Relaxed point defects in Hf3GaC2 (P63/mmc)

Each is one defect in a periodic cell, named by the atoms that it adds and removes. Nearby atoms may have rearranged, and its site needn't be the most stable one. Unless it was free, the lattice is the bulk crystal's, which may come from another functional.

Mn in place of one Hf atom (C36Ga18Hf53Mn, net moment 2.9 μB), relaxed in r2SCAN:
108
Lattice="-9.8738 0 0 4.9369 -8.551 0 0 0 19.1883" pbc="T T T"
Hf -4.934 -8.537 0.014
Hf -1.647 -8.547 0.007
Hf 1.653 -8.547 0.007
Hf -6.569 -5.705 0.014
Hf -3.299 -5.705 0.014
Hf 0.003 -5.7 0.009
Hf -4.934 -2.854 0.007
Hf -8.225 -2.849 0.009
Hf -1.643 -2.848 0.009
C -3.304 -7.59 1.393
C 0.003 -7.597 1.405
C 3.31 -7.59 1.394
C -4.934 -4.767 1.393
C -1.653 -4.755 1.396
C 1.658 -4.755 1.396
C -6.582 -1.9 1.406
C -3.286 -1.9 1.405
C 0.003 -1.887 1.396
Mn -4.934 -6.649 2.431
Hf -1.667 -6.651 2.567
Hf 1.673 -6.651 2.567
Hf -6.566 -3.819 2.567
Hf -3.302 -3.819 2.567
Hf 0.003 -3.799 2.559
Hf -8.236 -0.926 2.567
Hf -4.934 -0.949 2.568
Hf -1.632 -0.927 2.567
Ga -1.648 -8.546 4.8
Ga 1.654 -8.546 4.8
Ga -4.936 -8.432 4.772
Ga -6.479 -5.759 4.772
Ga -3.393 -5.76 4.772
Ga 0.001 -5.684 4.794
Ga -4.934 -2.855 4.8
Ga -1.63 -2.858 4.794
Ga 1.634 -2.857 4.794
Hf -1.648 -6.651 7.023
Hf 1.652 -6.651 7.023
Hf -6.578 -3.803 7.023
Hf -3.292 -3.802 7.023
Hf 0.002 -3.799 7.036
Hf -8.228 -0.945 7.023
Hf -4.935 -0.949 7.024
Hf -1.643 -0.945 7.023
Hf -4.935 -6.65 7.069
C -3.284 -7.603 8.213
C 0.002 -7.597 8.199
C 3.288 -7.603 8.213
C -1.646 -4.751 8.205
C 1.65 -4.751 8.204
C -4.935 -4.744 8.213
C -6.583 -1.901 8.199
C -3.287 -1.901 8.199
C 0.002 -1.896 8.204
Hf -3.286 -5.698 9.594
Hf 0.002 -5.7 9.587
Hf 3.29 -5.698 9.594
Hf -8.226 -2.849 9.587
Hf -4.935 -2.847 9.587
Hf -1.644 -2.849 9.587
Hf -6.579 0 9.587
Hf -3.291 0 9.588
Hf 0.002 -0.003 9.594
C -4.935 -6.65 10.983
C -1.644 -6.65 10.978
C 1.647 -6.65 10.978
C -6.581 -3.799 10.978
C -3.29 -3.799 10.978
C 0.002 -3.799 10.977
C -8.226 -0.949 10.978
C -4.935 -0.949 10.976
C -1.644 -0.949 10.978
Hf 0.002 -7.6 12.149
Hf -6.58 -1.899 12.149
Hf -3.29 -1.899 12.149
Hf -3.288 -7.601 12.153
Hf 3.292 -7.601 12.153
Hf -4.935 -4.748 12.153
Hf -1.642 -4.749 12.15
Hf 1.646 -4.749 12.15
Hf 0.002 -1.901 12.15
Ga -3.284 -5.697 14.395
Ga 0.002 -5.705 14.396
Ga 3.289 -5.697 14.395
Ga -8.221 -2.846 14.396
Ga -4.935 -2.841 14.394
Ga -1.648 -2.846 14.396
Ga -6.573 -0.003 14.394
Ga -3.295 -0.002 14.394
Ga 0.002 -0.004 14.395
Hf -3.288 -7.599 16.631
Hf 0.003 -7.599 16.636
Hf 3.294 -7.599 16.631
Hf -4.934 -4.749 16.631
Hf -1.643 -4.749 16.639
Hf 1.649 -4.749 16.639
Hf -6.58 -1.899 16.636
Hf -3.288 -1.899 16.636
Hf 0.003 -1.898 16.639
C -4.934 -6.649 17.814
C -1.644 -6.65 17.811
C 1.65 -6.65 17.811
C -6.578 -3.8 17.811
C -3.29 -3.8 17.811
C 0.003 -3.799 17.816
C -8.225 -0.947 17.811
C -4.934 -0.948 17.827
C -1.642 -0.947 17.811

Mn in place of one Ga atom (C36Ga17Hf54Mn, net moment 3.9 μB), relaxed in r2SCAN:
108
Lattice="-9.8738 0 0 4.9369 -8.551 0 0 0 19.1883" pbc="T T T"
Hf 0 -5.701 0.002
Hf -4.937 -2.85 -0.001
C -3.284 -7.597 1.34
C 3.284 -7.597 1.34
C 0 -1.909 1.34
C 0 -7.601 1.391
C -1.646 -4.75 1.391
C 1.646 -4.75 1.391
C -4.937 -4.746 1.381
C -6.578 -1.903 1.381
C -3.296 -1.903 1.381
Hf -4.937 -6.663 2.51
Hf -8.239 -0.944 2.51
Hf -1.635 -0.944 2.51
Hf -1.658 -6.658 2.556
Hf 1.658 -6.658 2.556
Hf -6.586 -3.803 2.572
Hf -3.287 -3.803 2.572
Hf 0 -3.786 2.556
Hf -4.937 -0.946 2.572
Ga -6.501 -5.819 4.797
Ga -3.373 -5.819 4.797
Ga 0 -5.701 4.797
Ga -4.937 -2.85 4.797
Ga -8.29 -2.72 4.797
Ga -1.584 -2.72 4.797
Ga -6.726 -0.011 4.797
Ga -3.148 -0.011 4.797
Mn 0 0 4.797
Hf -1.658 -6.658 7.038
Hf 1.658 -6.658 7.038
Hf -6.586 -3.803 7.023
Hf -3.287 -3.803 7.023
Hf 0 -3.786 7.038
Hf -4.937 -0.946 7.023
Hf -4.937 -6.663 7.084
Hf -8.239 -0.944 7.084
Hf -1.635 -0.944 7.084
C 0 -7.601 8.203
C -1.646 -4.75 8.203
C 1.646 -4.75 8.203
C -4.937 -4.746 8.213
C -6.578 -1.903 8.213
C -3.296 -1.903 8.213
C -3.284 -7.597 8.254
C 3.284 -7.597 8.254
C 0 -1.909 8.254
Hf -3.288 -5.696 9.604
Hf 0 -5.701 9.592
Hf 3.288 -5.696 9.604
Hf -4.937 -2.85 9.595
Hf -1.648 -2.855 9.604
Hf 1.648 -2.855 9.604
Hf -6.577 0 9.604
Hf -3.297 0 9.604
Hf 0 0 9.629
C -4.937 -6.648 10.995
C -1.644 -6.65 10.987
C 1.644 -6.65 10.987
C -6.581 -3.8 10.988
C -3.293 -3.8 10.988
C 0 -3.803 10.987
C -8.226 -0.951 10.995
C -4.937 -0.952 10.988
C -1.648 -0.951 10.995
Hf -3.289 -7.599 12.164
Hf 0 -7.6 12.156
Hf 3.289 -7.599 12.164
Hf -1.645 -4.751 12.156
Hf 1.645 -4.751 12.156
Hf -4.937 -4.749 12.161
Hf -6.581 -1.901 12.161
Hf -3.293 -1.901 12.161
Hf 0 -1.903 12.164
Ga -1.638 -8.55 14.391
Ga 1.638 -8.55 14.391
Ga -3.286 -5.695 14.391
Ga 0 -5.701 14.391
Ga 3.286 -5.695 14.391
Ga -4.937 -2.85 14.391
Ga -1.648 -2.858 14.391
Ga 1.648 -2.858 14.391
Ga 0 0 14.391
Hf -3.289 -7.599 16.618
Hf 0 -7.6 16.626
Hf 3.289 -7.599 16.618
Hf -1.645 -4.751 16.626
Hf 1.645 -4.751 16.626
Hf -4.937 -4.749 16.621
Hf -6.581 -1.901 16.621
Hf -3.293 -1.901 16.621
Hf 0 -1.903 16.618
C -4.937 -6.648 17.787
C -1.644 -6.65 17.796
C 1.644 -6.65 17.796
C -6.581 -3.8 17.795
C -3.293 -3.8 17.795
C 0 -3.803 17.796
C -8.226 -0.951 17.787
C -4.937 -0.952 17.795
C -1.648 -0.951 17.787
Hf -3.288 -5.696 19.179
Hf 3.288 -5.696 19.179
Hf -1.648 -2.855 19.179
Hf 1.648 -2.855 19.179
Hf -6.577 0 19.179
Hf -3.297 0 19.179
Hf 0 0 19.154

Mn in place of one C atom (C35Ga18Hf54Mn, net moment 2.8 μB), relaxed in r2SCAN:
108
Lattice="-9.8738 0 0 4.9369 -8.551 0 0 0 19.1883" pbc="T T T"
Hf -3.284 -5.702 0.006
Hf 3.288 -5.702 0.006
Hf -8.228 -2.839 0.008
Hf -4.935 -2.823 0.012
Hf -1.641 -2.839 0.008
C -3.287 -7.595 1.384
C 0.002 -7.59 1.375
C 3.292 -7.595 1.384
C -4.935 -4.741 1.387
C -1.642 -4.743 1.385
C 1.646 -4.743 1.385
C -6.58 -1.889 1.385
C -3.289 -1.889 1.385
C 0.002 -1.891 1.391
Hf -4.935 -0.934 2.545
Hf -4.935 -6.643 2.552
Hf -1.642 -6.644 2.55
Hf 1.647 -6.644 2.55
Hf -6.58 -3.793 2.555
Hf -3.289 -3.793 2.555
Hf 0.002 -3.796 2.553
Hf -8.224 -0.94 2.551
Hf -1.645 -0.94 2.551
Ga -4.935 -8.54 4.77
Ga -1.63 -8.537 4.768
Ga 1.635 -8.537 4.768
Ga -3.29 -5.708 4.772
Ga 0.002 -5.707 4.774
Ga 3.294 -5.708 4.772
Ga -8.224 -2.851 4.77
Ga -1.645 -2.851 4.77
Ga -4.935 -2.835 4.766
Hf -4.935 -6.653 7
Hf -1.638 -6.658 6.989
Hf 1.643 -6.658 6.989
Hf -6.579 -3.792 6.974
Hf -3.291 -3.792 6.974
Hf 0.002 -3.809 6.995
Hf -8.215 -0.952 6.977
Hf -1.654 -0.952 6.977
Hf -4.935 -0.941 6.994
C -3.296 -7.604 8.168
C 0.002 -7.597 8.173
C 3.301 -7.604 8.168
C -4.935 -4.752 8.157
C -1.653 -4.76 8.168
C 1.658 -4.76 8.168
C -6.583 -1.896 8.154
C -3.286 -1.896 8.154
C 0.002 -1.897 8.166
Hf -3.252 -5.673 9.512
Hf 3.257 -5.673 9.512
Hf -1.645 -2.857 9.538
Hf 1.65 -2.857 9.538
Hf -4.935 -2.838 9.516
Hf 0.002 -0.075 9.505
Hf -1.649 -8.54 9.557
Hf 1.653 -8.54 9.557
Hf 0.002 -5.705 9.56
C -1.669 -6.642 10.921
C 1.673 -6.642 10.921
C -6.563 -3.805 10.887
C -3.306 -3.805 10.887
C 0.002 -3.817 10.925
C -8.227 -0.965 10.923
C -1.643 -0.965 10.923
C -4.935 -0.933 10.929
Mn -4.935 -4.659 11.795
Hf -3.273 -7.632 12.139
Hf 0.002 -7.57 12.15
Hf 3.277 -7.632 12.139
Hf -1.701 -4.746 12.093
Hf 1.706 -4.746 12.093
Hf -6.564 -1.929 12.075
Hf -3.305 -1.929 12.075
Hf 0.002 -1.931 12.085
Hf -4.935 -5.858 14.078
Ga -4.935 -3.033 14.326
Ga -2.212 -6.317 14.395
Ga 2.216 -6.317 14.395
Ga 0.002 -5.092 14.35
Ga -8.183 -2.658 14.365
Ga -1.686 -2.658 14.365
Ga -6.433 -0.257 14.359
Ga -3.436 -0.257 14.359
Ga 0.002 -0.191 14.384
Hf -3.307 -7.592 16.619
Hf 0.002 -7.554 16.559
Hf 3.312 -7.591 16.619
Hf -1.651 -4.728 16.647
Hf 1.656 -4.728 16.647
Hf -6.579 -1.892 16.644
Hf -3.29 -1.892 16.644
Hf 0.002 -1.91 16.643
Hf -4.934 -4.715 16.713
C -4.935 -6.656 17.842
C -1.646 -6.64 17.814
C 1.651 -6.64 17.814
C -6.581 -3.782 17.827
C -3.288 -3.782 17.827
C 0.002 -3.794 17.822
C -8.223 -0.948 17.811
C -4.935 -0.915 17.794
C -1.646 -0.948 17.811
Hf -4.935 -8.546 19.183
Hf -1.641 -8.532 19.167
Hf 1.645 -8.532 19.167
Hf 0.002 -5.699 19.177
